Relaxed structures from a DFT study of these cases:
- the H-N pair (interstitial H and interstitial N) in Cu (Fm-3m); 108-site supercell
- interstitial H in Cu (Fm-3m); 108-site supercell
- interstitial N in Cu (Fm-3m); 108-site supercell

They can include metastable forms, forms that only their symmetry keeps from distorting, and reference structures, such as a clean host or a free molecule. Many lattices were held, and may come from another functional. Learned potentials proposed many of the starting structures, and made any amorphous part.

A supercell with interstitial H and interstitial N (108 Cu, 1 H and 1 N atoms), relaxed in r2SCAN:
110
Lattice="0 0 10.7158 10.7158 0 0 0 10.7158 0" pbc="T T T"
Cu 8.929 1.659 0
Cu 8.929 5.484 0
Cu 7.125 7.169 0.002
Cu 1.799 8.93 0
Cu 5.352 8.93 0.003
Cu 8.933 8.93 0.003
Cu 7.125 10.69 0.002
Cu 0.023 1.731 1.809
Cu 3.573 1.763 1.798
Cu 7.109 1.753 1.816
Cu 1.851 3.572 1.795
Cu 5.321 3.572 1.808
Cu 0.023 5.413 1.809
Cu 3.573 5.381 1.798
Cu 7.109 5.391 1.816
Cu 1.801 7.156 1.794
Cu 5.346 7.16 1.796
Cu 8.926 7.17 1.809
Cu 0.016 8.93 1.802
Cu 3.573 8.93 1.795
Cu 7.132 8.93 1.803
Cu 1.801 10.703 1.794
Cu 5.346 10.7 1.796
Cu 8.926 10.69 1.809
H 0.092 3.572 1.878
Cu 8.877 3.572 1.911
Cu 1.806 1.765 3.592
Cu 5.343 1.772 3.586
Cu 8.913 1.756 3.605
Cu 0.009 3.572 3.637
Cu 3.569 3.572 3.586
Cu 7.108 3.572 3.607
Cu 1.806 5.379 3.592
Cu 5.343 5.372 3.586
Cu 8.913 5.388 3.605
Cu 0.008 7.156 3.587
Cu 3.576 7.159 3.584
Cu 7.132 7.161 3.587
Cu 1.796 8.93 3.582
Cu 5.352 8.93 3.585
Cu 8.93 8.93 3.585
Cu 0.008 10.703 3.587
Cu 3.576 10.7 3.584
Cu 7.132 10.699 3.587
Cu 0.012 1.763 5.359
Cu 3.575 1.773 5.361
Cu 7.123 1.765 5.363
Cu 1.8 3.572 5.355
Cu 5.34 3.572 5.358
Cu 8.918 3.572 5.362
Cu 0.012 5.381 5.359
Cu 3.575 5.371 5.361
Cu 7.123 5.379 5.363
Cu 1.798 7.159 5.362
Cu 5.351 7.157 5.364
Cu 8.928 7.161 5.362
Cu 0.009 8.93 5.359
Cu 3.577 8.93 5.363
Cu 7.139 8.93 5.365
Cu 1.798 10.7 5.362
Cu 5.351 10.703 5.364
Cu 8.928 10.698 5.362
Cu 1.8 1.772 7.129
Cu 5.348 1.774 7.134
Cu 8.928 1.759 7.114
Cu 0.022 3.572 7.107
Cu 3.572 3.572 7.126
Cu 7.114 3.572 7.111
Cu 1.8 5.372 7.129
Cu 5.348 5.37 7.134
Cu 8.928 5.385 7.114
Cu 0.01 7.16 7.132
Cu 3.578 7.157 7.137
Cu 7.139 7.158 7.14
Cu 1.799 8.93 7.138
Cu 5.357 8.93 7.143
Cu 8.933 8.93 7.138
Cu 0.01 10.7 7.132
Cu 3.578 10.703 7.137
Cu 7.139 10.702 7.14
Cu 8.926 3.572 8.777
Cu 0.03 1.753 8.895
Cu 3.577 1.765 8.909
Cu 7.117 1.758 8.903
Cu 1.821 3.572 8.894
Cu 5.325 3.572 8.9
Cu 0.03 5.391 8.895
Cu 3.577 5.379 8.909
Cu 7.117 5.386 8.903
Cu 1.801 7.161 8.918
Cu 5.354 7.158 8.925
Cu 8.932 7.169 8.911
Cu 0.017 8.93 8.918
Cu 3.579 8.93 8.925
Cu 7.137 8.93 8.923
Cu 1.801 10.699 8.918
Cu 5.354 10.702 8.925
Cu 8.932 10.69 8.911
Cu 1.819 1.756 10.699
Cu 5.328 1.759 10.714
Cu 0.125 3.572 10.663
Cu 3.576 3.572 10.704
Cu 6.991 3.572 10.712
N 8.897 3.572 10.683
Cu 1.819 5.388 10.699
Cu 5.328 5.385 10.714
Cu 0.023 7.17 10.712
Cu 3.576 7.161 10.714
Cu 0.023 10.69 10.712
Cu 3.576 10.698 10.714

A supercell with interstitial H and interstitial N (108 Cu, 1 H and 1 N atoms), relaxed in r2SCAN:
110
Lattice="0 0 10.7158 10.7158 0 0 0 10.7158 0" pbc="T T T"
Cu 1.818 0.023 1.786
Cu 5.358 0.011 1.786
Cu 8.898 0.023 1.786
Cu 0 1.725 1.786
Cu 3.588 1.781 1.786
Cu 7.128 1.781 1.786
Cu 1.849 3.543 1.786
Cu 8.867 3.543 1.786
H 0 3.59 1.786
Cu 5.358 3.56 1.786
Cu 0 5.268 1.786
Cu 3.603 5.341 1.786
Cu 7.113 5.341 1.786
Cu 1.918 7.145 1.786
Cu 5.358 7.146 1.786
Cu 8.797 7.145 1.786
N 0 7.165 1.786
Cu 3.6 8.951 1.786
Cu 7.116 8.951 1.786
Cu 0 9.075 1.786
Cu 0 0.023 3.604
Cu 3.587 0.007 3.584
Cu 7.128 0.007 3.584
Cu 1.81 1.776 3.596
Cu 5.358 1.784 3.581
Cu 8.906 1.776 3.596
Cu 0 3.543 3.635
Cu 3.587 3.562 3.587
Cu 7.129 3.562 3.587
Cu 1.823 5.34 3.609
Cu 5.358 5.346 3.589
Cu 8.893 5.34 3.609
Cu 3.599 7.147 3.595
Cu 7.117 7.147 3.595
Cu 5.358 8.943 3.587
Cu 1.814 8.957 3.599
Cu 8.902 8.957 3.599
Cu 0 7.145 3.704
Cu 1.798 0.007 5.373
Cu 5.358 0.007 5.368
Cu 8.918 0.007 5.373
Cu 0 1.781 5.374
Cu 3.585 1.784 5.371
Cu 7.131 1.784 5.371
Cu 1.801 3.562 5.373
Cu 5.358 3.565 5.369
Cu 8.914 3.562 5.373
Cu 0 5.341 5.389
Cu 3.587 5.355 5.373
Cu 7.129 5.355 5.373
Cu 1.809 7.147 5.385
Cu 5.358 7.147 5.37
Cu 8.907 7.147 5.385
Cu 3.584 8.937 5.37
Cu 7.132 8.937 5.37
Cu 0 8.951 5.386
Cu 0 0.011 7.144
Cu 3.582 0.007 7.144
Cu 7.134 0.007 7.144
Cu 1.795 1.784 7.144
Cu 5.358 1.786 7.144
Cu 8.921 1.784 7.144
Cu 0 3.56 7.144
Cu 3.583 3.565 7.144
Cu 7.133 3.565 7.144
Cu 1.803 5.346 7.144
Cu 8.913 5.346 7.144
Cu 5.358 5.354 7.144
Cu 0 7.146 7.144
Cu 3.584 7.147 7.144
Cu 7.132 7.147 7.144
Cu 1.801 8.943 7.144
Cu 5.358 8.938 7.144
Cu 8.915 8.943 7.144
Cu 1.798 0.007 8.914
Cu 5.358 0.007 8.92
Cu 8.918 0.007 8.914
Cu 0 1.781 8.914
Cu 3.585 1.784 8.917
Cu 7.131 1.784 8.917
Cu 1.801 3.562 8.915
Cu 5.358 3.565 8.919
Cu 8.914 3.562 8.915
Cu 0 5.341 8.899
Cu 3.587 5.355 8.915
Cu 7.129 5.355 8.915
Cu 1.809 7.147 8.903
Cu 5.358 7.147 8.918
Cu 8.907 7.147 8.903
Cu 3.584 8.937 8.918
Cu 7.132 8.937 8.918
Cu 0 8.951 8.902
Cu 0 7.145 10.583
Cu 0 0.023 10.684
Cu 3.587 0.007 10.704
Cu 7.128 0.007 10.704
Cu 1.81 1.776 10.692
Cu 5.358 1.784 10.707
Cu 8.906 1.776 10.692
Cu 0 3.543 10.653
Cu 3.587 3.562 10.7
Cu 7.129 3.562 10.7
Cu 1.823 5.34 10.679
Cu 5.358 5.346 10.699
Cu 8.893 5.34 10.679
Cu 3.599 7.147 10.693
Cu 7.117 7.147 10.693
Cu 5.358 8.943 10.701
Cu 1.814 8.957 10.688
Cu 8.902 8.957 10.688

A supercell with interstitial H and interstitial N (108 Cu, 1 H and 1 N atoms), relaxed in r2SCAN:
110
Lattice="0 0 10.7158 10.7158 0 0 0 10.7158 0" pbc="T T T"
Cu 1.79 10.713 1.658
Cu 3.602 1.808 1.759
Cu 7.143 1.794 1.772
Cu 10.684 1.761 1.754
H 0.004 3.578 1.79
Cu 1.827 3.598 1.765
Cu 5.37 3.582 1.778
Cu 8.883 3.582 1.779
Cu 3.59 5.364 1.771
Cu 7.14 5.365 1.781
Cu 10.702 5.4 1.772
Cu 1.793 7.12 1.764
Cu 5.367 7.135 1.779
Cu 8.912 7.137 1.778
Cu 3.599 8.904 1.76
Cu 7.14 8.914 1.772
Cu 10.689 8.901 1.759
Cu 5.384 10.714 1.765
Cu 8.898 10.709 1.765
Cu 3.704 0.001 3.571
Cu 5.385 1.806 3.574
Cu 8.895 1.796 3.584
Cu 1.796 1.908 3.582
Cu 3.596 3.597 3.578
Cu 7.143 3.583 3.578
Cu 10.694 3.598 3.613
Cu 1.797 5.369 3.583
Cu 5.368 5.359 3.575
Cu 8.908 5.368 3.583
Cu 3.596 7.122 3.575
Cu 7.138 7.137 3.576
Cu 10.694 7.12 3.579
Cu 1.786 8.8 3.571
Cu 5.382 8.91 3.574
Cu 8.903 8.908 3.575
N 1.791 10.712 3.577
Cu 7.14 10.711 3.575
Cu 10.588 10.713 3.576
Cu 5.383 0 5.38
Cu 3.601 1.809 5.387
Cu 7.142 1.797 5.378
Cu 10.689 1.808 5.388
Cu 1.792 3.597 5.382
Cu 5.369 3.581 5.368
Cu 8.913 3.582 5.37
Cu 3.59 5.361 5.376
Cu 7.14 5.361 5.369
Cu 10.701 5.364 5.376
Cu 1.789 7.122 5.382
Cu 5.367 7.137 5.367
Cu 8.916 7.138 5.37
Cu 3.597 8.908 5.383
Cu 7.141 8.916 5.374
Cu 10.69 8.904 5.385
Cu 8.903 10.712 5.383
Cu 1.785 0.001 5.49
Cu 3.595 0 7.169
Cu 1.788 1.806 7.171
Cu 5.369 1.792 7.155
Cu 8.919 1.792 7.156
Cu 3.582 3.581 7.155
Cu 7.143 3.58 7.153
Cu 10.708 3.582 7.156
Cu 1.789 5.359 7.154
Cu 5.366 5.36 7.152
Cu 8.92 5.36 7.152
Cu 3.581 7.137 7.153
Cu 7.141 7.138 7.151
Cu 10.709 7.135 7.153
Cu 1.788 8.91 7.168
Cu 5.367 8.924 7.153
Cu 8.918 8.922 7.153
Cu 7.143 10.714 7.155
Cu 10.695 10.714 7.17
Cu 3.592 1.797 8.927
Cu 7.14 1.789 8.926
Cu 10.702 1.794 8.929
Cu 1.792 3.583 8.928
Cu 5.367 3.58 8.929
Cu 8.917 3.581 8.928
Cu 3.583 5.361 8.925
Cu 7.14 5.361 8.926
Cu 10.711 5.365 8.926
Cu 1.79 7.137 8.924
Cu 5.365 7.138 8.927
Cu 8.918 7.139 8.924
Cu 3.588 8.916 8.927
Cu 7.141 8.923 8.927
Cu 10.702 8.914 8.926
Cu 1.789 10.711 8.926
Cu 5.369 10.714 8.929
Cu 8.917 10.71 8.927
Cu 1.798 1.796 10.681
Cu 5.37 1.792 10.705
Cu 8.908 1.782 10.694
Cu 3.584 3.582 10.699
Cu 7.142 3.581 10.703
Cu 10.708 3.582 10.669
Cu 1.797 5.368 10.694
Cu 5.366 5.36 10.706
Cu 8.912 5.369 10.698
Cu 3.584 7.138 10.702
Cu 7.138 7.139 10.704
Cu 10.708 7.137 10.698
Cu 1.789 8.908 10.689
Cu 5.367 8.922 10.704
Cu 8.917 8.919 10.703
Cu 3.597 10.712 10.689
Cu 7.141 10.71 10.703
Cu 10.695 10.709 10.684

A supercell with interstitial H and interstitial N (108 Cu, 1 H and 1 N atoms), relaxed in r2SCAN:
110
Lattice="0 0 10.7158 10.7158 0 0 0 10.7158 0" pbc="T T T"
Cu 0 0.022 0.016
Cu 3.587 0.006 0.004
Cu 7.129 0.006 0.004
Cu 1.812 1.774 0.004
Cu 5.358 1.784 0.004
Cu 8.904 1.774 0.004
Cu 3.585 3.562 0.002
Cu 7.131 3.562 0.002
Cu 1.822 5.342 0.016
Cu 5.358 5.346 0.012
Cu 8.894 5.342 0.016
Cu 3.6 7.148 0.017
Cu 7.116 7.148 0.017
Cu 5.358 8.944 0.012
Cu 1.814 8.956 0.024
Cu 8.901 8.956 0.024
Cu 0 7.15 0.125
Cu 1.801 0.006 1.797
Cu 5.358 0.006 1.793
Cu 8.915 0.006 1.797
Cu 0 1.744 1.798
Cu 3.584 1.78 1.794
Cu 7.132 1.78 1.794
H 0 3.56 1.798
Cu 1.832 3.562 1.796
Cu 5.358 3.564 1.794
Cu 8.883 3.562 1.796
Cu 0 5.381 1.817
Cu 3.585 5.356 1.796
Cu 7.131 5.356 1.796
Cu 1.812 7.147 1.812
Cu 5.358 7.147 1.796
Cu 8.904 7.147 1.812
Cu 3.584 8.937 1.795
Cu 7.132 8.937 1.795
Cu 0 8.951 1.813
Cu 0 0.007 3.579
Cu 3.584 0.004 3.574
Cu 7.132 0.004 3.574
Cu 1.803 1.775 3.583
Cu 5.358 1.784 3.574
Cu 8.913 1.775 3.583
Cu 0 3.56 3.614
Cu 3.584 3.564 3.578
Cu 7.132 3.564 3.578
Cu 1.812 5.354 3.584
Cu 5.358 5.354 3.573
Cu 8.904 5.354 3.584
Cu 0 7.149 3.581
Cu 3.587 7.148 3.574
Cu 7.129 7.148 3.574
Cu 1.803 8.944 3.575
Cu 5.358 8.938 3.572
Cu 8.913 8.944 3.575
Cu 0 5.342 5.336
Cu 1.81 7.148 5.337
Cu 5.358 7.147 5.348
Cu 8.905 7.148 5.337
Cu 3.584 8.938 5.349
Cu 7.132 8.938 5.349
Cu 0 8.951 5.335
Cu 1.797 0.006 5.352
Cu 5.358 0.007 5.351
Cu 8.919 0.006 5.352
Cu 0 1.779 5.351
Cu 3.584 1.784 5.354
Cu 7.132 1.784 5.354
Cu 1.801 3.561 5.352
Cu 5.358 3.565 5.352
Cu 8.915 3.561 5.352
Cu 3.587 5.354 5.352
Cu 7.129 5.354 5.352
Cu 0 7.146 7.014
Cu 0 0.023 7.122
Cu 3.584 0.009 7.136
Cu 7.132 0.009 7.136
Cu 1.803 1.783 7.129
Cu 5.358 1.786 7.136
Cu 8.913 1.783 7.129
Cu 0 3.545 7.123
Cu 3.584 3.563 7.137
Cu 7.132 3.563 7.137
Cu 1.814 5.334 7.117
Cu 5.358 5.346 7.13
Cu 8.901 5.334 7.117
Cu 3.598 7.146 7.123
Cu 7.117 7.146 7.123
Cu 5.358 8.945 7.129
Cu 1.813 8.955 7.118
Cu 8.903 8.955 7.118
Cu 1.81 0.021 8.925
Cu 5.358 0.01 8.927
Cu 8.905 0.021 8.925
Cu 0 1.777 8.925
Cu 3.587 1.784 8.925
Cu 7.129 1.784 8.925
Cu 1.812 3.546 8.927
Cu 8.904 3.546 8.927
Cu 5.358 3.562 8.927
Cu 0 5.233 8.924
Cu 3.6 5.34 8.926
Cu 7.116 5.34 8.926
N 0 7.147 8.926
Cu 1.915 7.147 8.927
Cu 5.358 7.147 8.927
Cu 8.801 7.147 8.927
Cu 3.598 8.951 8.927
Cu 7.117 8.951 8.927
Cu 0 9.06 8.928
Cu 0 3.541 10.693

A supercell with interstitial H and interstitial N (108 Cu, 1 H and 1 N atoms), relaxed in r2SCAN:
110
Lattice="0 0 10.7158 10.7158 0 0 0 10.7158 0" pbc="T T T"
Cu 0.088 5.446 1.745
Cu 0.032 1.744 1.809
Cu 7.107 1.749 1.812
Cu 3.576 1.767 1.796
Cu 1.826 3.565 1.799
Cu 5.332 3.569 1.803
Cu 3.572 5.373 1.797
Cu 7.102 5.39 1.809
Cu 1.815 7.173 1.79
Cu 5.342 7.158 1.791
Cu 8.922 7.184 1.799
Cu 0.015 8.929 1.797
Cu 3.577 8.935 1.79
Cu 7.124 8.934 1.796
Cu 1.8 10.7 1.791
Cu 5.346 10.704 1.79
Cu 8.927 10.69 1.803
Cu 8.867 3.509 1.897
H 9.885 4.527 2.729
Cu 8.922 1.743 3.612
Cu 1.81 1.763 3.583
Cu 5.342 1.772 3.583
Cu 0.066 3.51 3.641
Cu 3.572 3.568 3.583
Cu 7.101 3.564 3.612
Cu 1.809 5.369 3.588
Cu 5.344 5.368 3.585
Cu 8.868 5.424 3.641
Cu 0.011 7.167 3.588
Cu 3.576 7.156 3.581
Cu 7.121 7.168 3.583
Cu 1.798 8.934 3.581
Cu 5.347 8.933 3.579
Cu 8.926 8.93 3.583
Cu 0.01 10.702 3.585
Cu 3.575 10.705 3.579
Cu 7.13 10.7 3.583
Cu 0.017 1.757 5.372
Cu 3.575 1.773 5.362
Cu 7.124 1.766 5.364
Cu 1.811 3.569 5.37
Cu 5.338 3.568 5.363
Cu 8.922 3.564 5.378
Cu 0.017 5.375 5.373
Cu 3.576 5.366 5.362
Cu 7.115 5.375 5.372
Cu 1.796 7.154 5.358
Cu 5.345 7.157 5.361
Cu 8.927 7.168 5.37
Cu 0.008 8.934 5.362
Cu 3.573 8.931 5.359
Cu 7.131 8.933 5.362
Cu 1.799 10.703 5.361
Cu 5.349 10.707 5.36
Cu 8.926 10.696 5.363
Cu 1.802 1.772 7.138
Cu 5.347 1.775 7.138
Cu 8.927 1.757 7.119
Cu 0.025 3.568 7.116
Cu 3.575 3.569 7.136
Cu 7.114 3.57 7.119
Cu 1.803 5.369 7.137
Cu 5.344 5.367 7.137
Cu 8.926 5.383 7.116
Cu 0.011 7.161 7.137
Cu 3.574 7.156 7.136
Cu 7.13 7.16 7.138
Cu 1.798 8.932 7.136
Cu 5.349 8.932 7.138
Cu 8.927 8.933 7.136
Cu 0.009 10.702 7.137
Cu 3.575 10.707 7.138
Cu 7.133 10.705 7.138
Cu 8.929 3.571 8.783
Cu 0.027 1.756 8.9
Cu 3.574 1.769 8.917
Cu 7.118 1.76 8.904
Cu 1.816 3.569 8.903
Cu 5.333 3.571 8.909
Cu 0.03 5.388 8.9
Cu 3.576 5.373 8.913
Cu 7.114 5.385 8.9
Cu 1.802 7.16 8.917
Cu 5.347 7.157 8.922
Cu 8.927 7.174 8.903
Cu 0.015 8.934 8.913
Cu 3.575 8.933 8.922
Cu 7.127 8.932 8.917
Cu 1.799 10.705 8.922
Cu 5.349 10.707 8.924
Cu 8.929 10.691 8.909
Cu 8.933 1.661 10.711
Cu 1.812 1.761 10.714
Cu 5.335 1.765 10.713
Cu 0.136 3.568 10.703
Cu 3.575 3.568 10.71
Cu 7.019 3.575 10.711
N 8.939 3.581 10.691
Cu 1.826 5.382 10.699
Cu 5.33 5.378 10.712
Cu 8.926 5.494 10.703
Cu 0.024 7.184 10.699
Cu 3.577 7.16 10.71
Cu 7.119 7.17 10.714
Cu 1.802 8.935 10.71
Cu 5.348 8.932 10.713
Cu 8.926 8.933 10.71
Cu 0.02 10.688 10.712
Cu 3.575 10.706 10.713
Cu 7.123 10.693 10.713
